Relaxed surfaces of GaCo5Mn4 (R-3m)

Miller indices refer to the conventional cell with roughly a = 4.0 Å, c = 24.6 Å. A slab's termination, or an adsorbate's site, needn't be the most stable one. Unless it was free, the lattice is the bulk crystal's, which may come from another functional.

A (0001) slab (10 Co, 2 Ga and 8 Mn atoms, net moment 1.1 μB), relaxed in r2SCAN with the first 8 atoms held:
20
Lattice="4.0444 0 0 -2.0222 3.5025 0 0 0 29.9779" pbc="T T F"
Mn 0 2.335 12.086
Co 2.022 1.168 12.927
Mn 0 0 13.704
Co 0 2.335 14.585
Ga 2.022 1.168 15.393
Co 0 0 16.2
Mn 0 2.335 17.082
Co 2.022 1.168 17.858
Ga 0 2.335 7.277
Co 2.022 1.168 7.844
Mn 0 0 8.792
Co 0 2.335 9.632
Mn 2.022 1.168 10.433
Co 0 0 11.252
Mn 0 0 18.706
Co 0 2.335 19.506
Mn 2.022 1.168 20.314
Co 0 0 21.324
Mn 0 2.335 21.929
Co 2.022 1.168 22.651

A (0001) slab (20 Co, 4 Ga and 16 Mn atoms, net moment 3.8 μB), relaxed in r2SCAN with the first 18 atoms held:
40
Lattice="4.0444 0 0 0 7.0051 0 0 0 30.7855" pbc="T T F"
Co 0 2.335 12.074
Co 2.022 5.838 12.074
Mn 2.022 1.168 12.894
Mn 0 4.67 12.894
Co 0 0 13.735
Co 2.022 3.503 13.735
Mn 0 2.335 14.511
Mn 2.022 5.838 14.511
Co 2.022 1.168 15.393
Co 0 4.67 15.393
Ga 0 0 16.2
Ga 2.022 3.503 16.2
Co 0 2.335 17.008
Co 2.022 5.838 17.008
Mn 2.022 1.168 17.89
Mn 0 4.67 17.89
Co 0 0 18.666
Co 2.022 3.503 18.666
Co 0 2.352 7.289
Ga 2.022 1.076 7.955
Ga 0 4.714 8.047
Co 0 0.037 8.679
Co 2.022 3.452 8.657
Mn 2.022 5.833 9.579
Mn 0 2.34 9.68
Co 2.022 1.162 10.421
Co 0 4.675 10.428
Mn 2.022 3.505 11.239
Mn 0 7.002 11.242
Mn 0 2.329 19.5
Mn 2.022 5.843 19.523
Co 2.022 1.172 20.314
Co 0 4.662 20.343
Mn 2.022 3.506 21.1
Mn 0 6.991 21.135
Co 0 2.284 21.964
Co 2.022 5.873 22.103
Mn 2.022 1.212 22.775
Mn 0 4.579 22.81
Co 0 6.957 23.48

A (01-15) slab (40 Co, 8 Ga and 32 Mn atoms), relaxed in r2SCAN with the first 40 atoms held:
80
Lattice="4.0444 0 0 0 20.2173 0 0 0 24.3207" pbc="T T F"
Co 2.022 0.002 10.01
Co 0 2.032 10.016
Co 2.022 4.06 10.02
Co 0 6.053 9.999
Co 2.022 8.081 10.004
Co 0 10.111 10.01
Co 2.022 12.141 10.016
Co 0 14.169 10.02
Co 2.022 16.162 9.999
Co 0 18.19 10.004
Mn 2.022 1.992 11.417
Ga 0 4.045 11.439
Mn 0 8.093 11.443
Mn 2.022 10.106 11.436
Mn 0 12.101 11.417
Ga 2.022 14.154 11.439
Mn 2.022 18.202 11.443
Mn 0 20.215 11.436
Mn 2.022 6.099 11.462
Mn 0 16.207 11.462
Co 2.022 0.01 12.875
Co 0 2.038 12.879
Co 2.022 4.03 12.859
Co 0 6.058 12.863
Co 2.022 8.088 12.869
Co 0 10.118 12.875
Co 2.022 12.146 12.879
Co 0 14.139 12.859
Co 2.022 16.167 12.863
Co 0 18.197 12.869
Ga 2.022 2.023 14.299
Mn 0 4.076 14.321
Mn 2.022 6.071 14.302
Mn 0 8.083 14.296
Mn 2.022 10.078 14.277
Ga 0 12.131 14.299
Mn 2.022 14.185 14.321
Mn 0 16.179 14.302
Mn 2.022 18.192 14.296
Mn 0 20.187 14.277
Co 0 2.229 7.018
Co 0 5.944 7.028
Co 0 9.959 7.045
Co 2.022 12.337 7.018
Co 2.022 16.053 7.028
Co 2.022 20.068 7.045
Co 2.022 3.95 7.092
Co 2.022 8.326 7.063
Co 0 14.059 7.092
Co 0 18.435 7.063
Ga 2.022 6.111 8.534
Ga 0 16.22 8.534
Mn 0 0.035 8.588
Mn 2.022 2.007 8.571
Mn 0 4.021 8.599
Mn 0 8.088 8.576
Mn 2.022 10.143 8.588
Mn 0 12.115 8.571
Mn 2.022 14.13 8.599
Mn 2.022 18.197 8.576
Co 2.022 0.034 15.73
Co 0 10.143 15.73
Co 0 1.987 15.775
Co 2.022 4.011 15.771
Co 0 6.078 15.765
Co 2.022 8.098 15.756
Co 2.022 12.096 15.775
Co 0 14.12 15.771
Co 2.022 16.187 15.765
Co 0 18.206 15.756
Ga 2.022 10.062 17.101
Ga 0 20.171 17.101
Mn 2.022 2.016 17.236
Mn 0 4.059 17.182
Mn 2.022 6.052 17.167
Mn 0 8.127 17.171
Mn 0 12.125 17.236
Mn 2.022 14.168 17.182
Mn 0 16.161 17.167
Mn 2.022 18.236 17.171

A (01-12) slab (40 Co, 8 Ga and 32 Mn atoms), relaxed in r2SCAN with the first 32 atoms held:
80
Lattice="4.0444 0 0 0 17.1535 0 0 0 27.0974" pbc="T T F"
Co 0 2.372 11.181
Mn 2.022 6.634 11.174
Co 0 10.949 11.181
Mn 2.022 15.21 11.174
Co 2.022 0.459 11.854
Mn 0 4.759 11.857
Co 2.022 9.036 11.854
Mn 0 13.336 11.857
Mn 2.022 2.864 12.534
Co 0 7.164 12.537
Mn 2.022 11.441 12.534
Co 0 15.741 12.537
Mn 0 0.99 13.217
Co 2.022 5.251 13.209
Mn 0 9.566 13.217
Co 2.022 13.827 13.209
Co 0 3.335 13.88
Ga 2.022 7.623 13.88
Co 0 11.912 13.88
Ga 2.022 16.2 13.88
Mn 0 5.68 14.544
Mn 0 14.257 14.544
Co 2.022 1.419 14.552
Co 2.022 9.996 14.552
Mn 2.022 3.806 15.227
Co 0 8.082 15.224
Mn 2.022 12.382 15.227
Co 0 16.659 15.224
Mn 0 1.91 15.904
Co 2.022 6.21 15.907
Mn 0 10.487 15.904
Co 2.022 14.787 15.907
Ga 2.022 0.925 7.246
Co 0 4.87 7.199
Ga 2.022 9.502 7.246
Co 0 13.447 7.199
Co 2.022 3.329 7.72
Mn 0 7.524 7.702
Co 2.022 11.906 7.72
Mn 0 16.1 7.702
Co 0 1.465 8.423
Co 0 10.041 8.423
Mn 2.022 5.674 8.475
Mn 2.022 14.251 8.475
Co 2.022 8.093 9.141
Co 2.022 16.67 9.141
Mn 0 3.8 9.228
Mn 0 12.377 9.228
Mn 2.022 1.951 9.834
Co 0 6.207 9.802
Mn 2.022 10.527 9.834
Co 0 14.784 9.802
Ga 0 0.015 10.483
Co 2.022 4.288 10.515
Ga 0 8.591 10.483
Co 2.022 12.865 10.515
Mn 2.022 0.024 16.616
Co 0 4.299 16.57
Mn 2.022 8.601 16.616
Co 0 12.876 16.57
Co 2.022 2.386 17.29
Ga 0 6.67 17.263
Co 2.022 10.963 17.29
Ga 0 15.247 17.263
Mn 2.022 4.772 17.831
Mn 2.022 13.348 17.831
Co 0 0.461 17.97
Co 0 9.037 17.97
Mn 0 2.866 18.63
Mn 0 11.443 18.63
Co 2.022 7.062 18.691
Co 2.022 15.639 18.691
Mn 2.022 0.967 19.311
Co 0 5.176 19.331
Mn 2.022 9.544 19.311
Co 0 13.753 19.331
Co 2.022 3.875 19.942
Co 2.022 12.452 19.942
Mn 0 7.681 19.997
Mn 0 16.258 19.997

A (10-14) slab (40 Co, 8 Ga and 32 Mn atoms), relaxed in r2SCAN:
80
Lattice="4.0444 0 0 0 18.965 0 0 0 27.093" pbc="T T F"
Co 0 7.413 7.263
Co 0 16.896 7.263
Mn 2.022 8.738 7.843
Mn 2.022 18.22 7.843
Mn 0 5.18 8.343
Mn 0 14.662 8.343
Co 0 0.524 8.436
Co 0 10.006 8.436
Ga 2.022 1.757 8.94
Co 2.022 6.531 8.865
Ga 2.022 11.24 8.94
Co 2.022 16.014 8.865
Co 0 2.955 9.611
Mn 0 7.796 9.578
Co 0 12.437 9.611
Mn 0 17.279 9.578
Mn 2.022 4.373 10.126
Mn 2.022 13.856 10.126
Co 2.022 9.085 10.244
Co 2.022 18.568 10.244
Co 0 5.595 10.769
Co 0 15.077 10.769
Mn 0 0.832 10.86
Mn 0 10.315 10.86
Co 2.022 2.188 11.399
Mn 2.022 6.906 11.384
Co 2.022 11.67 11.399
Mn 2.022 16.388 11.384
Ga 0 3.45 12.044
Co 0 8.189 12.024
Ga 0 12.932 12.044
Co 0 17.672 12.024
Co 2.022 4.721 12.611
Co 2.022 14.203 12.611
Mn 2.022 0.007 12.653
Mn 2.022 9.489 12.653
Mn 0 6.066 13.205
Mn 0 15.549 13.205
Co 0 1.308 13.255
Co 0 10.791 13.255
Co 2.022 7.317 13.838
Co 2.022 16.799 13.838
Mn 2.022 2.558 13.888
Mn 2.022 12.041 13.888
Mn 0 8.618 14.44
Mn 0 18.101 14.44
Co 0 3.904 14.482
Co 0 13.387 14.482
Ga 2.022 5.175 15.049
Ga 2.022 14.658 15.049
Co 2.022 0.436 15.069
Co 2.022 9.918 15.069
Mn 0 1.719 15.709
Co 0 6.437 15.694
Mn 0 11.202 15.709
Co 0 15.919 15.694
Mn 2.022 7.792 16.233
Mn 2.022 17.275 16.233
Co 2.022 3.03 16.324
Co 2.022 12.513 16.324
Co 0 9.022 16.849
Co 0 18.504 16.849
Mn 0 4.252 16.967
Mn 0 13.734 16.967
Mn 2.022 0.829 17.515
Co 2.022 5.67 17.482
Mn 2.022 10.311 17.515
Co 2.022 15.153 17.482
Co 0 2.093 18.228
Ga 0 6.868 18.153
Co 0 11.576 18.228
Ga 0 16.35 18.153
Mn 2.022 3.445 18.75
Co 2.022 8.101 18.657
Mn 2.022 12.928 18.75
Co 2.022 17.584 18.657
Mn 0 9.37 19.25
Mn 0 18.852 19.25
Co 2.022 1.211 19.83
Co 2.022 10.694 19.83
